Relaxed structures: Pbam Bi2Al4O9(100) on P42/mnm SnO2(100)

1 cell of Bi2Al4O9(100) on 3 of SnO2(100), with [001] along [01-1]; the film is strained by +2.2% and −2.8% in the plane and +0.7% along its normal. The learned potential PET-MAD placed the film on the substrate, for up to three pairs of terminations. DFT then relaxed up to 6 Å on each side of the interface, with the rest of the substrate held and the rest of the film rigid, and the same atoms of each slab alone.

The interface (20 Al, 10 Bi, 93 O and 24 Sn atoms), relaxed in r2SCAN+rVV10:
147
Lattice="3.2048 4.7519 0 -6.4097 4.7519 0 0 0 56" pbc="T T F"
O -0.001 1.725 7.537
O -3.206 6.477 7.537
O -0.001 6.477 7.537
Sn -1.603 2.321 8.571
Sn -4.808 7.073 8.571
Sn -1.603 7.073 8.571
O -3.205 3.425 9.43
O 0 3.425 9.43
O -3.205 8.177 9.43
O -4.809 5.725 10.088
O -1.604 5.725 10.088
O 1.601 5.725 10.088
Sn -0.001 0.005 10.973
Sn -3.206 4.757 10.973
Sn -0.001 4.757 10.973
O -4.809 3.822 11.881
O -1.604 3.822 11.881
O 1.601 3.822 11.881
O 0 1.451 12.432
O -3.205 6.203 12.432
O 0 6.203 12.432
Sn -1.602 2.376 13.345
Sn 1.602 2.376 13.345
Sn -1.602 7.128 13.345
O -3.205 3.299 14.268
O 0 3.3 14.268
O -3.205 8.052 14.268
O -4.807 5.676 14.797
O -1.602 5.676 14.797
O 1.602 5.676 14.797
Sn 0 0 15.721
Sn -3.205 4.752 15.721
Sn 0 4.752 15.721
O -4.807 3.828 16.644
O -1.602 3.828 16.644
O 1.602 3.828 16.644
O 0 1.452 17.173
O -3.205 6.204 17.173
O 0 6.204 17.173
Sn -1.602 2.376 18.097
Sn 1.602 2.376 18.097
Sn -1.602 7.128 18.097
O -3.205 3.299 19.02
O 0 3.3 19.02
O -3.205 8.052 19.02
O -4.807 5.676 19.549
O -1.602 5.676 19.549
O 1.602 5.676 19.549
Sn 0 0 20.473
Sn -3.205 4.752 20.473
Sn 0 4.752 20.473
O -4.806 3.829 21.397
O -1.605 3.828 21.39
O 1.604 3.823 21.389
O -0.003 1.44 21.944
O -3.198 6.192 21.947
O -0.002 6.185 21.962
Sn -1.6 2.392 22.843
Sn -4.806 7.125 22.842
Sn -1.604 7.138 22.851
O 0.008 3.366 23.721
O -3.209 8.1 23.746
O -3.207 3.347 23.755
O -4.805 5.8 24.395
O -1.617 5.825 24.431
O 1.617 5.828 24.404
Sn 0.005 4.738 25.202
Sn -3.201 9.444 25.249
Sn -3.209 4.684 25.277
O -1.563 4.008 26.229
O -4.815 4.122 26.324
O 1.577 4.097 26.282
Bi -0.397 2.314 28.009
O -1.755 3.281 29.204
O 0.859 3.212 29.356
O -0.198 5.741 29.428
O -0.628 0.837 29.47
Al 2.179 4.029 30.125
Al -0.615 4.288 30.345
Al -2.223 1.887 30.386
O -3.05 7.736 30.735
O 1.098 4.762 31.444
O -3.387 2.715 31.538
O -0.834 2.685 31.472
O -1.763 5.144 31.52
Al -1.853 6.919 31.678
Bi -5.463 6.148 31.799
Bi -2.264 3.736 33.039
Al 1.398 4.53 33.212
O -3.99 5.023 33.264
O -2.266 7.286 33.347
O -0.154 0.376 33.36
O 1.395 2.752 33.409
Al -5.281 4.095 34.345
O 0.369 5.334 34.364
Al -3.599 6.568 34.388
O -3.903 3.158 35.34
O -2.325 5.546 35.37
O -3.407 8.131 35.423
O -4.897 5.658 35.455
Al -0.659 6.119 35.525
Bi -0.216 2.152 35.67
Bi -3.419 4.53 36.935
O -1.692 3.283 37.15
Al -3.865 8.493 37.08
O 0.88 3.168 37.235
O -0.203 5.757 37.183
O -0.698 0.78 37.266
Al -0.394 4.193 38.216
O -2.838 7.705 38.24
Al -2.076 1.719 38.261
O -3.349 2.738 39.247
O -1.77 5.128 39.215
O -0.774 2.627 39.326
O 0.939 4.905 39.292
Al -1.811 6.918 39.401
Bi -5.457 6.132 39.542
Bi -2.252 3.754 40.811
Al 1.395 4.544 40.949
O -3.98 5.003 41.023
O -0.143 0.362 41.104
O 1.434 2.754 41.137
O -2.268 7.282 41.057
Al -5.281 4.095 42.091
O 0.369 5.334 42.109
Al -3.599 6.568 42.134
O -3.857 3.157 43.067
O -2.322 5.542 43.118
O -3.413 8.136 43.118
O -4.904 5.632 43.203
Al -0.669 6.131 43.271
Bi -0.217 2.151 43.418
Bi -3.424 4.505 44.693
Al -3.785 8.511 44.783
O -0.761 0.773 44.946
O 0.995 3.094 44.931
O -1.599 3.259 45.049
O -0.389 5.927 45.049
O -2.513 7.816 45.713
Al -0.128 3.876 46.073
Al -1.911 1.605 46.156
Al -1.462 6.649 46.367
O 0.85 4.907 47.052
O -2.184 5.283 47.149
O -3.345 2.693 47.177
O -0.74 2.623 47.278
Bi -2.076 3.702 48.443

The strained slab of Pbam Bi2Al4O9(100) alone (20 Al, 10 Bi and 45 O atoms), relaxed in r2SCAN+rVV10:
75
Lattice="3.2048 4.7519 0 -6.4097 4.7519 0 0 0 33.6" pbc="T T F"
Bi -0.361 2.188 6.604
O -1.671 3.43 7.676
O 0.907 3.272 7.786
O -0.18 0.619 7.9
O 0.017 5.827 7.979
Al 2.233 4.015 8.649
Al -2.389 2.29 8.866
Al -0.452 4.369 8.869
O -3.158 7.557 9.283
O -0.915 2.659 9.93
O 1.123 4.569 9.994
O -3.51 2.954 10.05
O -1.634 5.183 10.075
Al -1.886 6.936 10.247
Bi 0.944 1.452 10.341
Bi -2.237 3.807 11.591
Al 1.411 4.517 11.768
O -3.961 5.059 11.816
O -0.142 0.369 11.9
O -2.259 7.298 11.911
O 1.373 2.747 12.014
Al -5.272 4.107 12.9
O 0.378 5.346 12.918
Al -3.59 6.581 12.943
O -3.895 3.17 13.895
O -2.316 5.558 13.925
O -4.888 5.67 14.01
O -3.398 8.143 13.977
Al -0.65 6.131 14.08
Bi -0.207 2.164 14.225
Bi -3.41 4.543 15.49
Al -3.856 8.506 15.634
O -1.683 3.295 15.704
O -0.194 5.769 15.737
O -0.689 0.792 15.82
O 0.889 3.18 15.789
Al -2.067 1.732 16.815
Al -0.386 4.205 16.771
O -2.829 7.717 16.795
O -3.34 2.75 17.801
O 0.948 4.917 17.846
O -1.761 5.14 17.769
O -0.765 2.639 17.881
Al -1.802 6.93 17.956
Bi -5.448 6.144 18.096
Bi -2.243 3.766 19.365
Al 1.403 4.556 19.503
O -3.971 5.016 19.577
O -2.259 7.295 19.612
O -0.134 0.374 19.659
O 1.443 2.766 19.692
Al -5.272 4.107 20.646
O 0.378 5.346 20.664
Al -3.59 6.581 20.688
O -3.848 3.169 21.622
O -2.313 5.554 21.673
O -3.404 8.148 21.673
O -4.896 5.644 21.758
Al -0.66 6.144 21.825
Bi -0.208 2.163 21.973
Bi -3.416 4.517 23.248
Al -3.776 8.523 23.338
O -0.752 0.786 23.501
O 1.003 3.107 23.485
O -1.59 3.271 23.604
O -0.38 5.94 23.604
O -2.504 7.829 24.267
Al -0.119 3.888 24.628
Al -1.902 1.618 24.71
Al -1.453 6.662 24.922
O 0.859 4.919 25.607
O -3.336 2.705 25.732
O -2.175 5.295 25.703
O -0.731 2.635 25.833
Bi -2.067 3.714 26.998
